Relaxed crystal structures

BiAl2I7 (P21/m), relaxed in r2SCAN+D4:
{"group": "P2_1/m", "cell": {"a": 13.144, "b": 4.192, "c": 15.528, "beta": 91.98}, "sites": [["Bi", "2e", 0.9451, 0.25, 0.9468], ["Al", "2e", 0.3857, 0.75, 0.2404], ["Al", "2e", 0.822, 0.75, 0.3717], ["I", "2e", 0.7741, 0.25, 0.0546], ["I", "2e", 0.516, 0.75, 0.1298], ["I", "2e", 0.2582, 0.25, 0.2111], ["I", "2e", 0.4348, 0.75, 0.3956], ["I", "2e", 0.9729, 0.75, 0.2787], ["I", "2e", 0.7041, 0.25, 0.3248], ["I", "2e", 0.8508, 0.75, 0.529]]}

AlI3 (C2/m), relaxed in r2SCAN+D4:
{"group": "C2/m", "cell": {"a": 22.61, "b": 4.132, "c": 7.15, "beta": 89.33}, "sites": [["Al", "4i", 0.1205, 0, 0.1128], ["I", "4i", 0.2179, 0, 0.2615], ["I", "4i", 0.0561, 0.5, 0.2479], ["I", "4i", 0.1119, 0, 0.7674]]}

Bi2AlI5 (C2/m), relaxed in r2SCAN+D4:
{"group": "C2/m", "cell": {"a": 22.463, "b": 4.247, "c": 17.308, "beta": 123.81}, "sites": [["Bi", "4i", 0.1981, 0, 0.9367], ["Bi", "4i", 0.2551, 0, 0.8117], ["Al", "4i", 0.5819, 0, 0.3307], ["I", "4i", 0.3756, 0.5, 0.9098], ["I", "4i", 0.1375, 0.5, 0.6874], ["I", "4i", 0.486, 0, 0.1633], ["I", "4i", 0.5641, 0.5, 0.4138], ["I", "4i", 0.7076, 0, 0.3762]]}

Bi4Al3I13 (Cm), relaxed in r2SCAN+D4:
{"group": "Cm", "cell": {"a": 27.443, "b": 4.239, "c": 15.032, "beta": 89.09}, "sites": [["Bi", "2a", 0.962, 0, 0.0234], ["Bi", "2a", 0.0359, 0.5, 0.9764], ["Bi", "2a", -0.0126, 0, 0.2213], ["Bi", "2a", 1.0139, 0.5, 0.7775], ["Al", "2a", 0.147, 0, 0.4829], ["Al", "2a", 0.8473, 0.5, 0.5248], ["Al", "2a", 0.2627, 0, 0.0518], ["I", "2a", 0.0696, 0.5, 0.2191], ["I", "2a", 0.9314, 0, 0.7776], ["I", "2a", 0.9039, 0.5, 0.2329], ["I", "2a", 0.0971, 0, 0.7719], ["I", "2a", 0.0571, 0, 0.4872], ["I", "2a", 0.9372, 0.5, 0.5182], ["I", "2a", 0.1901, 0, 0.3366], ["I", "2a", 0.8034, 0.5, 0.6698], ["I", "2a", 0.1793, 0.5, 0.5767], ["I", "2a", 0.8156, 0, 0.4297], ["I", "2a", 0.1753, 0, 0.0152], ["I", "2a", 0.3278, 0, 0.9363], ["I", "2a", 0.2794, 0.5, 0.1594]]}

Bi4Al3I13 (Pm), relaxed in r2SCAN+D4:
{"group": "Pm", "cell": {"a": 18.003, "b": 4.242, "c": 12.101, "beta": 77.15}, "sites": [["Bi", "1a", 0.9732, 0, 0.9309], ["Bi", "1b", 0.0288, 0.5, 0.068], ["Bi", "1a", 0.8119, 0, 0.0818], ["Bi", "1b", 0.1906, 0.5, 0.9231], ["Al", "1a", 0.46, 0, 0.2713], ["Al", "1b", 0.5419, 0.5, 0.7441], ["Al", "1b", 0.0518, 0.5, 0.4632], ["I", "1b", 0.8259, 0.5, 0.2644], ["I", "1a", 0.1735, 0, 0.7436], ["I", "1b", 0.7745, 0.5, 0.9152], ["I", "1a", 0.2237, 0, 0.0944], ["I", "1a", 0.6014, 0, 0.2222], ["I", "1b", 0.4005, 0.5, 0.7848], ["I", "1a", 0.3916, 0, 0.4715], ["I", "1b", 0.6178, 0.5, 0.548], ["I", "1b", 0.413, 0.5, 0.164], ["I", "1a", 0.5837, 0, 0.857], ["I", "1b", 0.1918, 0.5, 0.4281], ["I", "1b", 0.9686, 0.5, 0.6563], ["I", "1a", 0.0057, 0, 0.3564]]}

Bi4Al3I13 (Cm), relaxed in r2SCAN+D4:
{"group": "Cm", "cell": {"a": 26.749, "b": 4.239, "c": 15.431, "beta": 82.25}, "sites": [["Bi", "2a", 0.9601, 0, 0.0233], ["Bi", "2a", 0.039, 0.5, 0.976], ["Bi", "2a", 0.9813, 0, 0.2142], ["Bi", "2a", 0.0337, 0.5, 0.7793], ["Al", "2a", 0.2692, 0, 0.0477], ["Al", "2a", 0.1139, 0, 0.4569], ["Al", "2a", 0.3228, 0.5, 0.5737], ["I", "2a", 0.0663, 0.5, 0.2024], ["I", "2a", 0.9498, 0, 0.7714], ["I", "2a", 0.8968, 0.5, 0.2557], ["I", "2a", 0.1191, 0, 0.7794], ["I", "2a", 0.1806, 0, 0.019], ["I", "2a", 0.3391, 0, 0.9254], ["I", "2a", 0.2835, 0.5, 0.1513], ["I", "2a", 1.0205, 0, 0.4626], ["I", "2a", 0.1716, 0, 0.3179], ["I", "2a", 0.1375, 0.5, 0.5518], ["I", "2a", 0.2882, 0.5, 0.4331], ["I", "2a", 0.2657, 0.5, 0.7136], ["I", "2a", 0.3862, 0, 0.5729]]}

Bi4Al3I13 (Cm), relaxed in r2SCAN+D4:
{"group": "Cm", "cell": {"a": 26.705, "b": 4.23, "c": 17.045, "beta": 67.53}, "sites": [["Bi", "2a", 0.9571, 0, 0.0224], ["Bi", "2a", 0.0439, 0.5, 0.9743], ["Bi", "2a", 0.9444, 0, 0.2094], ["Bi", "2a", 0.0639, 0.5, 0.7852], ["Al", "2a", 0.2529, 0, 0.0479], ["Al", "2a", 0.1185, 0.5, 0.422], ["Al", "2a", 0.8473, 0, 0.5656], ["I", "2a", 0.0319, 0.5, 0.2011], ["I", "2a", 0.9778, 0, 0.789], ["I", "2a", 0.8539, 0.5, 0.2417], ["I", "2a", 0.1522, 0, 0.7699], ["I", "2a", 0.1713, 0, 0.013], ["I", "2a", 0.3446, 0, 0.9351], ["I", "2a", 0.2473, 0.5, 0.1505], ["I", "2a", 0.1079, 0, 0.3299], ["I", "2a", 0.2131, 0.5, 0.4142], ["I", "2a", 0.0418, 0.5, 0.56], ["I", "2a", 0.938, 0, 0.4487], ["I", "2a", 0.8365, 0, 0.7159], ["I", "2a", 0.7926, 0.5, 0.5385]]}
